Relaxed structures: CaHfO3/PbSnO3 on GdScO3(001)

Each layer is strained to the substrate's lattice, and an alloy is one ordered cell. In a superlattice, the layers' middles were held while the interfaces relaxed.

A superlattice of the two layers (Ca11Hf11O72Pb13Sn13), relaxed in r2SCAN:
120
Lattice="5.601 0 0 0 5.601 0 0 -0.2089 49.3385" pbc="T T T"
Sn 2.775 2.801 0.019
Hf 0.031 5.593 0.01
O 3.926 1.159 0.34
O 4.452 3.947 0.345
O 0.506 0.183 2.003
Ca 5.565 2.561 1.967
O 2.276 2.996 2.016
Ca 2.825 5.362 1.96
O 3.886 1.083 3.572
O 4.519 3.882 3.583
Hf 5.584 -0.002 4.016
Hf 2.815 2.799 4.011
O 1.113 1.678 4.431
O 1.687 4.481 4.43
Ca 2.734 0.254 5.998
O 3.376 2.591 6.008
Ca 0.064 3.053 5.996
O 5.024 5.393 6.009
O 1.109 1.689 7.572
O 1.691 4.489 7.572
Hf 0 0 8.007
Hf 2.8 2.8 8.007
O 3.91 1.112 8.443
O 4.492 3.912 8.443
O 0.57 0.206 10.009
Ca 5.544 2.546 10.009
O 2.23 3.006 10.009
Ca 2.858 5.347 10.009
O 3.91 1.112 11.576
O 4.492 3.912 11.576
Hf 0 0 12.011
Hf 2.8 2.801 12.011
O 1.109 1.689 12.446
O 1.691 4.489 12.446
Ca 2.743 0.254 14.013
O 3.371 2.595 14.013
Ca 0.057 3.055 14.013
O 5.031 5.395 14.013
O 1.109 1.686 15.565
O 1.685 4.488 15.591
Hf 5.591 0.01 16.01
Hf 2.799 2.797 16.011
O 3.895 1.103 16.442
O 4.488 3.915 16.464
O 0.549 0.234 18.013
O 2.24 2.973 18.012
Ca 2.842 5.335 18.031
Ca 5.533 2.578 18.059
O 3.908 1.144 19.592
O 4.455 3.956 19.646
Hf 0.012 0.021 19.995
Hf 2.757 2.782 20.012
O 1.721 4.548 20.241
O 0.996 1.804 20.409
Pb 2.8 0.066 22.094
O 3.224 2.824 22.077
Ca 5.587 3.006 22.147
O 5.297 5.409 22.081
O 1.099 1.701 23.837
O 1.661 4.444 23.931
Sn 5.594 0.008 24.128
Sn 2.825 2.79 24.119
O 3.917 1.105 24.338
O 4.513 3.895 24.324
O 0.26 0.015 26.219
Pb 2.767 -0.022 26.25
O 2.56 2.721 26.219
Pb 0.045 2.758 26.223
O 4.485 1.626 28.23
O 3.934 4.423 28.213
Sn 0.015 -0.049 28.323
Sn 2.799 2.748 28.32
O 1.705 1.053 28.445
O 1.115 3.86 28.42
Pb 2.865 -0.076 30.431
O 5.41 -0.084 30.425
Pb 5.544 2.745 30.425
O 3 2.752 30.425
O 1.106 1.613 32.443
O 1.695 4.414 32.443
Sn 0 -0.08 32.527
Sn 2.8 2.72 32.527
O 3.906 1.027 32.611
O 4.495 3.827 32.611
O 0.194 -0.096 34.629
Pb 2.741 -0.096 34.629
Pb 0.059 2.704 34.629
O 2.607 2.704 34.629
O 4.495 1.581 36.646
O 3.906 4.381 36.646
Sn 0 -0.112 36.73
Sn 2.8 2.688 36.73
O 1.695 0.995 36.814
O 1.106 3.795 36.814
Pb 2.86 -0.129 38.831
O 5.407 -0.129 38.831
O 2.994 2.672 38.831
Pb 5.542 2.672 38.831
O 1.696 4.355 40.841
Sn 0.002 -0.139 40.933
O 1.106 1.555 40.853
Sn 2.801 2.661 40.933
O 3.909 0.97 41.021
O 4.495 3.769 41.011
O 0.2 -0.179 43.034
Pb 2.742 -0.159 43.032
Pb 0.064 2.665 43.025
O 2.605 2.676 43.033
O 4.501 1.535 45.003
O 3.903 4.335 45.032
Sn 5.593 -0.163 45.136
Sn 2.814 2.639 45.138
O 1.68 0.965 45.234
O 1.133 3.766 45.253
Pb 2.838 -0.159 47.205
O 5.373 -0.135 47.222
O 3.071 2.585 47.244
Pb 5.567 2.594 47.206
O 1.078 1.537 49.12
O 1.735 4.322 49.11
